Relaxed point defects in CuAlTe2 (Cmmm)

Each is one defect in a periodic cell, named by the atoms that it adds and removes. Nearby atoms may have rearranged, and its site needn't be the most stable one. Unless it was free, the lattice is the bulk crystal's, which may come from another functional.

One interstitial H atom (Al12Cu12HTe24, charge +1), loosely relaxed in r2SCAN:
49
Lattice="0 -10.3961 0 -10.4252 0 0 0 0 -12.7808" pbc="T T T"
H -9.139 -9.269 -12.773
Te -0.236 -8.36 -12.779
Te -5.257 -7.12 -12.778
Cu -7.01 -5.159 -12.779
Te -0.064 -1.92 -12.778
Cu -1.872 -0.066 -12.778
Te -8.396 -5.132 -10.651
Te -3.205 -10.369 -10.634
Al -5.234 -8.678 -10.646
Te -2.037 -5.216 -10.635
Al -0.036 -3.476 -10.623
Al -5.175 -1.734 -10.633
Te -7.223 -0.045 -10.595
Al -10.394 -6.83 -10.531
Cu -1.823 -10.36 -8.512
Te -10.394 -8.487 -8.506
Te -5.271 -7.117 -8.52
Cu -7.03 -5.159 -8.514
Cu -3.43 -5.24 -8.51
Te -5.182 -3.286 -8.509
Te -0.06 -1.911 -8.507
Cu -8.643 -0.049 -8.496
Te -3.203 -10.35 -6.388
Al -5.25 -8.681 -6.387
Al -10.399 -6.898 -6.389
Te -8.413 -5.157 -6.387
Te -2.032 -5.246 -6.391
Al -0.043 -3.497 -6.388
Al -5.186 -1.705 -6.39
Te -7.235 -0.035 -6.39
Cu -1.825 -10.361 -4.264
Te -10.395 -8.49 -4.273
Te -5.27 -7.115 -4.254
Cu -7.027 -5.157 -4.263
Cu -3.428 -5.239 -4.27
Te -5.181 -3.286 -4.27
Te -0.061 -1.913 -4.268
Cu -8.645 -0.051 -4.285
Al -10.393 -6.833 -2.247
Al -0.037 -3.478 -2.151
Te -7.225 -0.043 -2.187
Te -3.205 -10.367 -2.141
Al -5.234 -8.677 -2.129
Te -2.037 -5.218 -2.145
Te -8.395 -5.133 -2.125
Al -5.175 -1.731 -2.147
Cu -3.399 -5.251 0
Te -5.168 -3.281 -0.001
Cu -8.368 -0.486 0

One interstitial H atom (Al12Cu12HTe24, charge -1), loosely relaxed in r2SCAN:
49
Lattice="0 -10.3961 0 -10.4252 0 0 0 0 -12.7808" pbc="T T T"
Cu -3.44 -5.379 -12.777
Cu -7.029 -5.247 -12.779
H -0.028 -4.526 -12.753
Te -0.043 -1.631 -12.772
Al -0.045 -3.667 -11.126
Al -5.177 -1.718 -10.684
Te -3.195 -10.347 -10.635
Al -5.254 -8.705 -10.616
Al -10.394 -6.866 -10.624
Te -2.095 -5.287 -10.638
Te -8.351 -5.179 -10.626
Te -7.234 -0.052 -10.628
Te -0.06 -2.071 -8.667
Te -10.379 -8.499 -8.528
Te -5.269 -7.124 -8.499
Cu -3.423 -5.234 -8.49
Cu -7.014 -5.138 -8.484
Te -5.167 -3.268 -8.528
Cu -8.692 -0.175 -8.525
Cu -1.752 -0.092 -8.526
Te -3.179 -10.372 -6.4
Al -5.258 -8.723 -6.389
Al -10.391 -6.908 -6.403
Te -2.002 -5.221 -6.4
Te -8.427 -5.128 -6.389
Al -0.041 -3.393 -6.386
Al -5.184 -1.7 -6.403
Te -7.265 -0.074 -6.397
Te -10.386 -8.508 -4.29
Te -5.266 -7.107 -4.286
Cu -3.4 -5.22 -4.294
Cu -7.009 -5.109 -4.294
Te -5.152 -3.263 -4.267
Cu -8.715 -0.207 -4.286
Cu -1.75 -0.117 -4.28
Te -0.069 -2.085 -4.116
Te -3.193 -10.341 -2.164
Al -5.257 -8.702 -2.176
Al -10.392 -6.892 -2.192
Te -8.354 -5.191 -2.15
Te -7.244 -0.047 -2.186
Te -2.09 -5.308 -2.134
Al -5.179 -1.705 -2.119
Al -0.046 -3.745 -1.513
Cu -8.533 -10.243 -0.013
Cu -1.869 -10.153 -0.008
Te -10.364 -8.378 -0.008
Te -5.298 -7.199 -0.002
Te -5.166 -3.313 -0.015

One interstitial H atom (Al12Cu12HTe24, atomic moments summing to 0.6 μB), relaxed in r2SCAN:
49
Lattice="0 -10.3961 0 -10.4252 0 0 0 0 -12.7808" pbc="T T T"
Te -0.464 -8.267 -12.775
Te -5.246 -7.131 -12.777
Cu -7.011 -5.165 -12.778
Te -5.163 -3.289 -12.779
Cu -1.854 -0.095 -12.778
Al -5.228 -8.72 -10.657
Te -8.424 -5.157 -10.659
Al -0.054 -6.829 -10.623
Te -2.066 -5.123 -10.613
Al -0.024 -3.451 -10.64
Al -5.146 -1.761 -10.611
Te -7.183 -0.104 -10.586
Te -3.181 -0.002 -10.631
Cu -1.801 -10.354 -8.506
Te -10.39 -8.466 -8.541
Te -5.266 -7.131 -8.534
Cu -7.045 -5.18 -8.524
Cu -3.441 -5.234 -8.489
Te -5.198 -3.303 -8.479
Te -0.04 -1.912 -8.495
Cu -8.634 -0.035 -8.509
Te -3.202 -10.351 -6.388
Al -5.249 -8.677 -6.387
Al -10.403 -6.929 -6.388
Te -2.025 -5.259 -6.391
Te -8.415 -5.182 -6.387
Al -0.037 -3.508 -6.387
Al -5.2 -1.696 -6.39
Te -7.244 -0.019 -6.389
Cu -1.807 -10.351 -4.268
Cu -7.045 -5.178 -4.251
Cu -3.44 -5.236 -4.291
Te -5.194 -3.305 -4.3
Te -0.046 -1.912 -4.279
Cu -8.642 -0.034 -4.272
Te -10.393 -8.466 -4.236
Te -5.266 -7.129 -4.242
Te -2.068 -5.129 -2.167
Al -5.147 -1.762 -2.167
Te -7.184 -0.105 -2.2
Al -5.231 -8.718 -2.118
Al -0.053 -6.831 -2.15
Te -8.424 -5.156 -2.116
Al -0.027 -3.454 -2.137
Te -3.186 0 -2.141
H -8.939 -9.285 -0.006
Cu -3.39 -5.238 0.001
Te -0.005 -1.894 0
Cu -8.367 -0.356 -0.003
